Relaxed structures: I41/amd Sn(100) on P-3m1 Ti2O(10-10)

3 cells of Sn(100) on 4 of Ti2O(10-10), with [010] along [1-210]; the film is strained by +1.0% and +0.8% in the plane and −1.6% along its normal. The learned potential PET-MAD placed the film on the substrate, for up to three pairs of terminations. DFT then relaxed up to 6 Å on each side of the interface, with the rest of the substrate held and the rest of the film rigid, and the same atoms of each slab alone.

The interface (O20Sn24Ti40), relaxed in r2SCAN+rVV10:
84
Lattice="5.8963 0 0 0 9.6273 0 0 0 35.84" pbc="T T F"
O 1.476 4.728 6.789
O 4.424 4.728 6.789
O 1.476 9.542 6.789
O 4.424 9.542 6.789
Ti 0.001 3.675 7.45
Ti 2.949 3.675 7.45
Ti 0.001 8.488 7.45
Ti 2.949 8.488 7.45
Ti 1.48 1.326 8.178
Ti 4.428 1.326 8.178
Ti 1.48 6.139 8.178
Ti 4.428 6.139 8.178
O 0.001 0.012 9.121
O 2.949 0.012 9.121
O 0.001 4.826 9.121
O 2.949 4.826 9.121
Ti 1.471 3.521 9.99
Ti 4.419 3.521 9.99
Ti 1.471 8.335 9.99
Ti 4.419 8.335 9.99
Ti 0.002 1.286 10.807
Ti 2.95 1.286 10.807
Ti 0.002 6.1 10.807
Ti 2.95 6.1 10.807
O 1.474 0 11.658
O 4.422 0 11.658
O 1.474 4.814 11.658
O 4.422 4.814 11.658
Ti 0 3.517 12.509
Ti 2.948 3.517 12.509
Ti 0 8.33 12.509
Ti 2.948 8.33 12.509
Ti 1.469 1.301 13.356
Ti 4.429 1.301 13.356
Ti 1.48 6.114 13.359
Ti 4.418 6.114 13.359
O 0.001 0.005 14.196
O 0.001 4.808 14.202
O 2.949 4.82 14.201
O 2.949 9.621 14.196
Ti 1.469 3.524 15.049
Ti 4.429 3.524 15.049
Ti 1.48 8.338 15.042
Ti 4.417 8.338 15.042
Ti 0.001 1.295 15.921
Ti 2.949 1.252 15.879
Ti 0.002 6.067 15.892
Ti 2.95 6.11 15.934
O 1.459 4.803 16.769
O 4.44 4.803 16.769
O 1.491 9.612 16.758
O 4.408 9.612 16.758
Ti 2.949 3.522 17.43
Ti 0.001 8.334 17.43
Ti 0.001 3.589 17.782
Ti 2.948 8.399 17.769
Ti 1.509 1.26 18.39
Ti 4.391 1.26 18.39
Ti 1.446 6.068 18.42
Ti 4.454 6.069 18.421
Sn 2.954 3.725 20.099
Sn 0.01 8.4 20.1
Sn 2.952 0.436 20.676
Sn 0.003 2.046 20.662
Sn 0.004 5.091 20.688
Sn 2.953 7.013 20.69
Sn 2.949 3.212 23.142
Sn 0.002 8.839 23.149
Sn 0.002 2.503 23.485
Sn 0.003 5.795 23.516
Sn 2.951 6.262 23.509
Sn 2.951 9.559 23.496
Sn 2.954 1.054 26.328
Sn 0.005 1.383 26.332
Sn 2.954 4.263 26.328
Sn 0.005 4.592 26.332
Sn 2.954 7.472 26.328
Sn 0.005 7.801 26.332
Sn 2.949 2.791 29.024
Sn 5.895 2.857 29.031
Sn 2.949 6 29.024
Sn 5.895 6.066 29.031
Sn 2.949 9.209 29.024
Sn 5.895 9.275 29.031

The strained slab of I41/amd Sn(100) alone (Sn24), relaxed in r2SCAN+rVV10:
24
Lattice="5.8963 0 0 0 9.6273 0 0 0 21.6" pbc="T T F"
Sn 0.014 1.138 6.641
Sn 2.962 1.246 6.642
Sn 0.014 4.347 6.647
Sn 2.962 4.454 6.636
Sn 0.015 7.563 6.644
Sn 2.962 7.657 6.636
Sn 0.013 2.667 9.297
Sn 2.962 2.928 9.294
Sn 0.013 5.88 9.296
Sn 2.962 6.133 9.292
Sn 0.013 9.089 9.298
Sn 2.962 9.342 9.291
Sn 2.961 1.024 12.256
Sn 0.012 1.353 12.26
Sn 2.961 4.233 12.256
Sn 0.012 4.562 12.26
Sn 2.961 7.442 12.256
Sn 0.012 7.771 12.26
Sn 0.006 2.827 14.959
Sn 2.956 2.761 14.952
Sn 0.006 6.036 14.959
Sn 2.956 5.97 14.952
Sn 0.006 9.245 14.959
Sn 2.956 9.179 14.952
